Relaxed structures from a DFT study of SiH3(NMe2) adsorbed on amorphous InGaZnO4 with 6.9 OH per nm²

They can include metastable forms and reference structures, such as a clean host or a free molecule. Learned potentials proposed many of the starting structures, and made any amorphous part.

A slab (C2Ga12H23In12NO55SiZn12), relaxed in r2SCAN+rVV10 with the first 49 atoms held:
118
Lattice="10.829 0 0 0.3179 10.7511 0 0 0 33" pbc="T T F"
H 6.159 1.301 5.038
H 9.985 6.903 5
O 6.706 1.677 5.732
H 1.831 8.44 5.737
O 10.09 6.826 5.95
H 6.772 5.285 6.134
O 8.868 9.608 6.05
O 2.513 8.651 6.381
H 3.297 10.146 6.561
Zn 3.717 7.121 6.902
Zn 6.086 3.032 7.03
O 6.423 4.947 6.963
O 2.601 5.678 7.016
In 7.698 0.346 7.124
Zn 0.766 6.134 7.088
Ga 9.493 8.29 7.071
O 3.888 10.652 7.162
O 5.386 7.717 7.442
O 4.489 2.702 8.114
O 0.259 7.92 8.051
O 1.716 3.176 8.243
Zn 1.709 9.127 8.236
Ga 4.83 9.322 8.173
O 7.258 2.042 8.269
In 2.622 1.39 8.402
H 9.552 5.044 8.396
O 10.501 5.272 8.447
O 8.415 7.617 8.45
O 6.345 10.305 8.376
In 3.377 4.463 8.578
In 6.727 6.307 8.645
O 9.246 10.389 8.787
O 0.994 0.127 8.881
O 3.435 8.629 9.243
In 5.629 1.426 9.6
O 8.09 4.944 9.619
O 4.987 5.459 9.582
Ga 10.218 0.599 9.681
O 9.913 2.411 9.734
Zn 8.079 2.971 9.749
In 10.23 7.105 9.838
In 7.68 9.351 9.783
In 0.573 3.853 9.89
O 3.678 0.929 10.12
O 2.184 5.177 10.183
Zn 4.381 7.154 10.381
O 6.287 7.765 10.385
O 6.467 2.804 10.964
Zn 2.419 8.977 10.968
O 0.561 8.508 10.882
O 6.58 0.073 10.967
O 1.54 2.363 11.119
O 10.395 5.54 11.21
Zn 5.669 4.567 11.29
Ga 8.677 4.978 11.436
O 9.968 0.344 11.525
O 8.765 8.32 11.469
Ga 2.888 1.182 11.864
O 3.307 7.313 11.904
Ga 7.109 7.55 12.061
Ga 10.287 9.341 12.098
O 8.904 3.303 12.197
O 7.181 5.722 12.218
In 2.317 5.424 12.29
O 3.056 10.1 12.322
In 10.758 2.184 12.455
In 6.553 1.265 12.589
O 4.305 4.64 12.709
O 4.455 1.646 12.856
O 6.008 8.425 13.214
Zn 4.098 8.611 13.162
O 1.631 1.322 13.452
O 0.963 4.061 13.527
Ga 4.721 3.212 13.774
O 1.341 6.582 13.826
O 10.802 9.602 13.848
O 7.446 0.022 14.018
O 6.6 2.926 14.018
Ga 8.401 3.359 14.004
Zn 1.893 10.285 14.208
H 5.901 5.85 14.336
H 1.872 7.262 14.293
O 9.728 2.106 14.436
O 9.11 4.934 14.572
Ga 6.951 9.228 14.598
Zn 9.228 0.296 14.72
O 2.923 8.688 14.743
Ga 0.208 5.363 14.758
O 8.316 8.021 14.769
In 1.523 2.556 15.094
O 6.41 5.884 15.158
O 3.62 3.14 15.276
Zn 10.259 8.441 15.318
H 3.448 8.792 15.548
Ga 8.425 6.359 15.557
H 3.707 3.993 15.754
O 10.316 6.672 15.941
O 1.424 0.672 16.016
H 4.26 5.484 15.98
O 5.754 9.422 15.95
O 0.952 4.263 16.178
H 5.624 10.345 16.185
O 10.013 10.113 16.387
H 0.634 0.425 16.518
Si 5.633 5.692 16.677
H 0.519 4.326 17.033
H 9.345 10.054 17.075
H 8.155 4.022 17.331
H 5.692 4.363 17.35
N 7.578 6.054 17.284
H 5.189 6.829 17.524
H 7.213 8.1 17.639
C 8.185 4.908 17.97
C 7.683 7.248 18.136
H 9.228 5.124 18.228
H 8.733 7.476 18.349
H 7.638 4.677 18.891
H 7.16 7.084 19.085

A slab (C2Ga12H23In12NO55SiZn12), relaxed in r2SCAN+rVV10 with the first 49 atoms held:
118
Lattice="10.829 0 0 0.3179 10.7511 0 0 0 33" pbc="T T F"
H 6.159 1.301 5.038
H 9.985 6.903 5
O 6.706 1.677 5.732
H 1.831 8.44 5.737
O 10.09 6.826 5.95
H 6.772 5.285 6.134
O 8.868 9.608 6.05
O 2.513 8.651 6.381
H 3.297 10.146 6.561
Zn 3.717 7.121 6.902
Zn 6.086 3.032 7.03
O 6.423 4.947 6.963
O 2.601 5.678 7.016
In 7.698 0.346 7.124
Zn 0.766 6.134 7.088
Ga 9.493 8.29 7.071
O 3.888 10.652 7.162
O 5.386 7.717 7.442
O 4.489 2.702 8.114
O 0.259 7.92 8.051
O 1.716 3.176 8.243
Zn 1.709 9.127 8.236
Ga 4.83 9.322 8.173
O 7.258 2.042 8.269
In 2.622 1.39 8.402
H 9.552 5.044 8.396
O 10.501 5.272 8.447
O 8.415 7.617 8.45
O 6.345 10.305 8.376
In 3.377 4.463 8.578
In 6.727 6.307 8.645
O 9.246 10.389 8.787
O 0.994 0.127 8.881
O 3.435 8.629 9.243
In 5.629 1.426 9.6
O 8.09 4.944 9.619
O 4.987 5.459 9.582
Ga 10.218 0.599 9.681
O 9.913 2.411 9.734
Zn 8.079 2.971 9.749
In 10.23 7.105 9.838
In 7.68 9.351 9.783
In 0.573 3.853 9.89
O 3.678 0.929 10.12
O 2.184 5.177 10.183
Zn 4.381 7.154 10.381
O 6.287 7.765 10.385
O 6.467 2.804 10.964
Zn 2.419 8.977 10.968
O 0.56 8.507 10.884
O 6.579 0.071 10.967
O 1.542 2.364 11.12
O 10.397 5.543 11.212
Zn 5.674 4.57 11.287
Ga 8.679 4.98 11.437
O 9.969 0.345 11.525
O 8.763 8.321 11.472
Ga 2.889 1.182 11.863
O 3.305 7.313 11.903
Ga 7.107 7.548 12.061
Ga 10.287 9.343 12.098
O 8.903 3.302 12.189
O 7.18 5.722 12.214
In 2.319 5.421 12.289
O 3.056 10.1 12.321
In 10.76 2.184 12.46
In 6.559 1.262 12.589
O 4.308 4.641 12.708
O 4.457 1.644 12.857
O 6.006 8.416 13.219
Zn 4.095 8.612 13.16
O 1.639 1.326 13.454
O 0.95 4.05 13.526
Ga 4.734 3.212 13.765
O 10.804 9.601 13.848
O 1.379 6.546 13.861
O 7.441 0.017 14.023
O 6.605 2.924 14.016
Ga 8.403 3.362 13.998
Zn 1.895 10.289 14.212
H 1.887 7.253 14.311
O 9.72 2.103 14.425
H 5.873 5.846 14.368
O 9.101 4.953 14.539
Ga 6.939 9.228 14.605
Zn 9.224 0.299 14.726
O 2.927 8.69 14.747
Ga 0.192 5.349 14.758
O 8.306 8.027 14.797
In 1.562 2.567 15.093
O 6.398 5.862 15.181
O 3.647 3.172 15.283
Zn 10.256 8.447 15.322
H 3.467 8.81 15.54
Ga 8.43 6.357 15.561
H 3.76 4.036 15.742
O 10.324 6.676 15.933
O 5.723 9.424 15.94
O 1.463 0.681 16.014
H 4.257 5.478 16.051
O 0.768 4.17 16.196
H 5.603 10.347 16.185
O 10.024 10.119 16.388
H 0.679 0.45 16.531
Si 5.657 5.687 16.719
H 1.102 4.57 17.003
H 9.363 10.068 17.083
H 8.144 3.985 17.291
N 7.597 6.025 17.289
H 5.696 4.362 17.403
H 5.221 6.836 17.553
H 7.256 8.068 17.69
C 8.217 4.861 17.938
H 9.275 5.053 18.139
C 7.725 7.202 18.162
H 8.781 7.417 18.362
H 7.708 4.631 18.88
H 7.217 7.024 19.117

A slab (C2Ga12H23In12NO55SiZn12), relaxed in r2SCAN+rVV10 with the first 49 atoms held:
118
Lattice="10.829 0 0 0.3179 10.7511 0 0 0 33" pbc="T T F"
H 6.159 1.301 5.038
H 9.985 6.903 5
O 6.706 1.677 5.732
H 1.831 8.44 5.737
O 10.09 6.826 5.95
H 6.772 5.285 6.134
O 8.868 9.608 6.05
O 2.513 8.651 6.381
H 3.297 10.146 6.561
Zn 3.717 7.121 6.902
Zn 6.086 3.032 7.03
O 6.423 4.947 6.963
O 2.601 5.678 7.016
In 7.698 0.346 7.124
Zn 0.766 6.134 7.088
Ga 9.493 8.29 7.071
O 3.888 10.652 7.162
O 5.386 7.717 7.442
O 4.489 2.702 8.114
O 0.259 7.92 8.051
O 1.716 3.176 8.243
Zn 1.709 9.127 8.236
Ga 4.83 9.322 8.173
O 7.258 2.042 8.269
In 2.622 1.39 8.402
H 9.552 5.044 8.396
O 10.501 5.272 8.447
O 8.415 7.617 8.45
O 6.345 10.305 8.376
In 3.377 4.463 8.578
In 6.727 6.307 8.645
O 9.246 10.389 8.787
O 0.994 0.127 8.881
O 3.435 8.629 9.243
In 5.629 1.426 9.6
O 8.09 4.944 9.619
O 4.987 5.459 9.582
Ga 10.218 0.599 9.681
O 9.913 2.411 9.734
Zn 8.079 2.971 9.749
In 10.23 7.105 9.838
In 7.68 9.351 9.783
In 0.573 3.853 9.89
O 3.678 0.929 10.12
O 2.184 5.177 10.183
Zn 4.381 7.154 10.381
O 6.287 7.765 10.385
O 6.467 2.804 10.964
Zn 2.419 8.977 10.968
O 0.564 8.509 10.878
O 6.583 0.074 10.97
O 1.536 2.363 11.12
O 10.396 5.542 11.213
Zn 5.672 4.569 11.288
Ga 8.673 4.983 11.434
O 8.764 8.323 11.445
O 9.961 0.354 11.522
Ga 2.896 1.192 11.861
O 3.312 7.315 11.912
Ga 7.116 7.545 12.088
Ga 10.274 9.347 12.073
O 8.912 3.326 12.225
O 7.177 5.717 12.219
In 2.312 5.412 12.271
O 3.054 10.103 12.323
In 10.757 2.19 12.464
In 6.551 1.262 12.596
O 4.242 4.551 12.619
O 4.459 1.617 12.874
Zn 4.114 8.623 13.145
O 6.017 8.46 13.238
O 1.644 1.341 13.449
O 0.956 4.049 13.531
Ga 4.707 3.208 13.764
O 1.369 6.546 13.839
O 10.825 9.627 13.809
O 7.456 0.019 14.032
O 6.591 2.939 14.012
Ga 8.394 3.36 14.028
Zn 1.897 10.3 14.17
H 1.876 7.271 14.263
O 9.724 2.103 14.439
O 8.415 7.883 14.473
Ga 7.09 9.163 14.579
Zn 9.24 0.305 14.738
O 9.095 4.91 14.681
O 2.906 8.691 14.725
Ga 0.224 5.32 14.763
H 4.019 6.106 14.791
H 5.669 5.515 15.039
In 1.573 2.55 15.106
Zn 10.342 8.418 15.213
O 3.626 3.173 15.27
C 4.838 6.041 15.515
Ga 8.574 6.422 15.611
H 3.325 8.755 15.589
H 5.17 7.057 15.75
H 3.787 3.961 15.891
O 10.415 6.689 15.944
O 1.435 0.65 16.002
O 0.918 4.215 16.204
O 6.278 9.124 16.21
O 9.97 10.021 16.343
H 0.662 0.414 16.533
H 6.082 9.999 16.555
N 4.375 5.319 16.699
H 2.497 6.282 16.703
H 6.529 3.812 16.992
H 0.394 4.215 17.01
O 7.39 6.393 16.953
H 6.991 7.275 17.018
H 9.295 9.917 17.02
C 3.325 6.077 17.386
Si 5.488 4.5 17.788
H 3.708 7.033 17.771
H 2.929 5.501 18.224
H 4.625 3.462 18.421
H 6.017 5.331 18.893

A slab (C2Ga12H23In12NO55SiZn12), relaxed in r2SCAN+rVV10 with the first 49 atoms held:
118
Lattice="10.829 0 0 0.3179 10.7511 0 0 0 33" pbc="T T F"
H 6.159 1.301 5.038
H 9.985 6.903 5
O 6.706 1.677 5.732
H 1.831 8.44 5.737
O 10.09 6.826 5.95
H 6.772 5.285 6.134
O 8.868 9.608 6.05
O 2.513 8.651 6.381
H 3.297 10.146 6.561
Zn 3.717 7.121 6.902
Zn 6.086 3.032 7.03
O 6.423 4.947 6.963
O 2.601 5.678 7.016
In 7.698 0.346 7.124
Zn 0.766 6.134 7.088
Ga 9.493 8.29 7.071
O 3.888 10.652 7.162
O 5.386 7.717 7.442
O 4.489 2.702 8.114
O 0.259 7.92 8.051
O 1.716 3.176 8.243
Zn 1.709 9.127 8.236
Ga 4.83 9.322 8.173
O 7.258 2.042 8.269
In 2.622 1.39 8.402
H 9.552 5.044 8.396
O 10.501 5.272 8.447
O 8.415 7.617 8.45
O 6.345 10.305 8.376
In 3.377 4.463 8.578
In 6.727 6.307 8.645
O 9.246 10.389 8.787
O 0.994 0.127 8.881
O 3.435 8.629 9.243
In 5.629 1.426 9.6
O 8.09 4.944 9.619
O 4.987 5.459 9.582
Ga 10.218 0.599 9.681
O 9.913 2.411 9.734
Zn 8.079 2.971 9.749
In 10.23 7.105 9.838
In 7.68 9.351 9.783
In 0.573 3.853 9.89
O 3.678 0.929 10.12
O 2.184 5.177 10.183
Zn 4.381 7.154 10.381
O 6.287 7.765 10.385
O 6.467 2.804 10.964
Zn 2.419 8.977 10.968
O 0.567 8.507 10.874
O 6.582 0.07 10.981
O 1.529 2.362 11.125
O 10.399 5.55 11.216
Zn 5.661 4.559 11.303
Ga 8.679 4.982 11.427
O 8.765 8.328 11.441
O 9.964 0.354 11.525
Ga 2.89 1.194 11.86
O 3.294 7.313 11.903
Ga 7.121 7.535 12.073
Ga 10.283 9.349 12.064
O 8.924 3.327 12.209
O 7.193 5.714 12.232
In 2.318 5.41 12.284
O 3.053 10.1 12.33
In 10.764 2.192 12.491
In 6.505 1.268 12.599
O 4.256 4.587 12.646
O 4.438 1.654 12.856
Zn 4.092 8.601 13.142
O 5.998 8.444 13.215
O 1.633 1.332 13.455
O 0.981 4.044 13.531
Ga 4.675 3.236 13.817
O 10.83 9.623 13.809
O 1.357 6.545 13.88
O 6.578 2.931 14.002
Ga 8.369 3.325 13.996
O 7.393 0.039 14.092
Zn 1.915 10.306 14.187
H 1.9 7.233 14.321
O 9.674 2.072 14.422
O 8.418 7.896 14.393
Ga 7.069 9.155 14.528
Zn 9.225 0.277 14.72
O 9.101 4.862 14.669
O 2.909 8.675 14.741
Ga 0.25 5.277 14.789
In 1.764 2.576 15.094
Zn 10.389 8.391 15.193
O 3.699 3.208 15.328
Ga 8.563 6.411 15.453
H 3.345 8.734 15.596
O 10.349 6.668 15.945
O 1.518 0.67 16.027
O 0.875 4.156 16.237
O 6.267 8.926 16.172
O 9.982 9.989 16.328
H 0.708 0.468 16.512
H 6.815 4.21 16.496
H 4.872 5.959 16.574
H 4.286 3.518 16.68
O 7.196 6.523 16.703
H 6.803 7.444 16.666
H 6.149 9.73 16.683
H 0.18 3.992 16.881
H 9.334 9.879 17.027
Si 5.976 5.204 17.218
H 6.094 2.216 17.485
N 4.707 3.774 17.643
H 3.102 5.074 18
C 5.341 2.57 18.189
H 4.598 1.784 18.341
C 3.6 4.238 18.489
H 2.87 3.438 18.634
H 6.238 5.433 18.663
H 5.821 2.798 19.144
H 3.982 4.557 19.462
